Relaxed surfaces of ThLa2B6C3 (R-3m)

Miller indices refer to the conventional cell with roughly a = 6.7 Å, c = 11.8 Å. A slab's termination, or an adsorbate's site, needn't be the most stable one. Unless it was free, the lattice is the bulk crystal's, which may come from another functional.

A (0001) slab (24 B, 12 C, 8 La and 4 Th atoms), relaxed in r2SCAN:
48
Lattice="6.719 0 0 0 11.6376 0 0 0 23.4355" pbc="T T F"
La 0 3.999 8.163
La 3.359 9.55 8.157
Th 0 11.597 8.295
B 2.464 0.337 9.664
B 4.255 0.337 9.664
C 0 1.937 9.682
B 1.535 1.951 9.677
B 5.184 1.951 9.677
B 0.916 9.311 9.732
B 5.803 9.311 9.732
C 1.689 10.652 9.728
C 5.03 10.652 9.728
B 2.382 3.536 9.762
B 4.337 3.536 9.762
C 1.548 4.785 9.809
C 5.171 4.785 9.809
B 1.845 7.792 9.836
B 4.874 7.792 9.836
B 0.887 6.155 9.853
B 5.832 6.155 9.853
C 3.359 7.92 9.883
La 3.359 5.801 11.257
La 0 0.003 11.603
Th 0 3.809 11.709
Th 3.359 9.768 11.726
La 3.359 1.937 11.833
La 0 7.776 12.178
C 0 5.658 13.553
B 1.515 5.786 13.599
B 5.204 5.786 13.599
B 2.472 7.422 13.583
B 4.247 7.422 13.583
C 1.811 8.792 13.627
C 4.908 8.792 13.627
C 1.67 2.925 13.708
C 5.049 2.925 13.708
B 2.444 4.266 13.704
B 4.275 4.266 13.704
B 0.977 10.041 13.674
B 5.742 10.041 13.674
C 3.359 0.003 13.754
B 0.895 1.602 13.772
B 5.824 1.602 13.772
B 1.824 11.626 13.758
B 4.895 11.626 13.758
Th 3.359 1.981 15.14
La 0 4.028 15.278
La 3.359 9.578 15.273

A (0001) slab with O added as an adsorbate (24 B, 12 C, 8 La, 1 O and 4 Th atoms), relaxed in r2SCAN with the first 27 atoms held:
49
Lattice="6.719 0 0 0 11.6376 0 0 0 23.4355" pbc="T T F"
La 0 3.999 6.913
La 3.359 9.55 6.907
Th 0 11.597 7.045
B 2.464 0.337 8.414
B 4.255 0.337 8.414
C 0 1.937 8.432
B 1.535 1.951 8.427
B 5.184 1.951 8.427
B 2.382 3.536 8.512
B 4.337 3.536 8.512
B 0.916 9.311 8.482
B 5.803 9.311 8.482
C 1.689 10.652 8.478
C 5.03 10.652 8.478
C 1.548 4.785 8.559
C 5.171 4.785 8.559
B 0.887 6.155 8.603
B 5.832 6.155 8.603
B 1.845 7.792 8.586
B 4.874 7.792 8.586
C 3.359 7.92 8.633
La 3.359 5.801 10.007
La 0 0.003 10.353
Th 0 3.809 10.459
Th 3.359 9.768 10.476
La 3.359 1.937 10.583
La 0 7.776 10.928
C 1.667 2.937 12.341
C 6.714 5.696 12.333
B 1.496 5.784 12.327
B 2.478 7.429 12.321
B 4.23 7.431 12.322
B 0.898 1.628 12.382
B 5.8 1.634 12.438
B 2.439 4.269 12.355
B 4.274 4.26 12.427
B 5.219 5.78 12.352
C 1.81 8.799 12.372
C 4.905 8.793 12.374
B 0.977 10.046 12.395
B 5.732 10.043 12.392
B 1.834 11.633 12.446
B 4.87 11.633 12.448
C 5.039 2.936 12.483
C 3.354 11.622 12.515
Th 3.199 2.097 14.043
La 3.355 9.594 14.004
La 0.149 3.93 14.1
O 1.847 2.951 15.364

A (0001) slab (24 B, 12 C, 8 La and 4 Th atoms), relaxed in HSE06+D4 with the first 27 atoms held:
48
Lattice="6.719 0 0 0 11.6376 0 0 0 23.4355" pbc="T T F"
La 0 3.999 6.913
La 3.359 9.55 6.907
Th 0 11.597 7.045
B 2.464 0.337 8.414
B 4.255 0.337 8.414
C 0 1.937 8.432
B 1.535 1.951 8.427
B 5.184 1.951 8.427
B 2.382 3.536 8.512
B 4.337 3.536 8.512
B 0.916 9.311 8.482
B 5.803 9.311 8.482
C 1.689 10.652 8.478
C 5.03 10.652 8.478
C 1.548 4.785 8.559
C 5.171 4.785 8.559
B 0.887 6.155 8.603
B 5.832 6.155 8.603
B 1.845 7.792 8.586
B 4.874 7.792 8.586
C 3.359 7.92 8.633
La 3.359 5.801 10.007
La 0 0.003 10.353
Th 0 3.809 10.459
Th 3.359 9.768 10.476
La 3.359 1.937 10.583
La 0 7.776 10.928
C 0 5.65 12.256
B 1.513 5.782 12.297
B 5.206 5.782 12.297
B 2.473 7.428 12.282
B 4.246 7.428 12.282
C 1.814 8.797 12.331
C 4.905 8.797 12.331
C 1.679 2.919 12.414
C 5.04 2.919 12.414
B 2.443 4.263 12.393
B 4.276 4.263 12.393
B 0.979 10.043 12.382
B 5.74 10.043 12.382
C 3.359 0.013 12.462
B 0.895 1.603 12.49
B 5.824 1.603 12.49
B 1.826 11.628 12.472
B 4.893 11.628 12.472
Th 3.359 1.977 13.843
La 0 4.016 13.957
La 3.359 9.58 13.953

A (0001) slab with O added as an adsorbate (24 B, 12 C, 8 La, 1 O and 4 Th atoms), relaxed in HSE06+D4 with the first 27 atoms held:
49
Lattice="6.719 0 0 0 11.6376 0 0 0 23.4355" pbc="T T F"
La 0 3.999 6.913
La 3.359 9.55 6.907
Th 0 11.597 7.045
B 2.464 0.337 8.414
B 4.255 0.337 8.414
C 0 1.937 8.432
B 1.535 1.951 8.427
B 5.184 1.951 8.427
B 2.382 3.536 8.512
B 4.337 3.536 8.512
B 0.916 9.311 8.482
B 5.803 9.311 8.482
C 1.689 10.652 8.478
C 5.03 10.652 8.478
C 1.548 4.785 8.559
C 5.171 4.785 8.559
B 0.887 6.155 8.603
B 5.832 6.155 8.603
B 1.845 7.792 8.586
B 4.874 7.792 8.586
C 3.359 7.92 8.633
La 3.359 5.801 10.007
La 0 0.003 10.353
Th 0 3.809 10.459
Th 3.359 9.768 10.476
La 3.359 1.937 10.583
La 0 7.776 10.928
B 0.895 1.631 12.331
C 1.671 2.933 12.288
B 2.435 4.263 12.292
C 6.715 5.691 12.296
B 1.492 5.776 12.272
B 5.225 5.767 12.299
B 2.479 7.436 12.267
B 4.225 7.444 12.264
C 1.81 8.799 12.335
C 4.907 8.794 12.333
B 0.987 10.047 12.34
B 5.722 10.045 12.338
B 5.806 1.635 12.393
C 5.038 2.933 12.434
B 4.277 4.257 12.373
B 1.839 11.634 12.388
B 4.869 11.634 12.397
C 3.355 11.63 12.469
La 3.357 9.604 13.939
Th 3.197 2.102 13.981
La 0.152 3.907 14.024
O 1.848 2.938 15.293
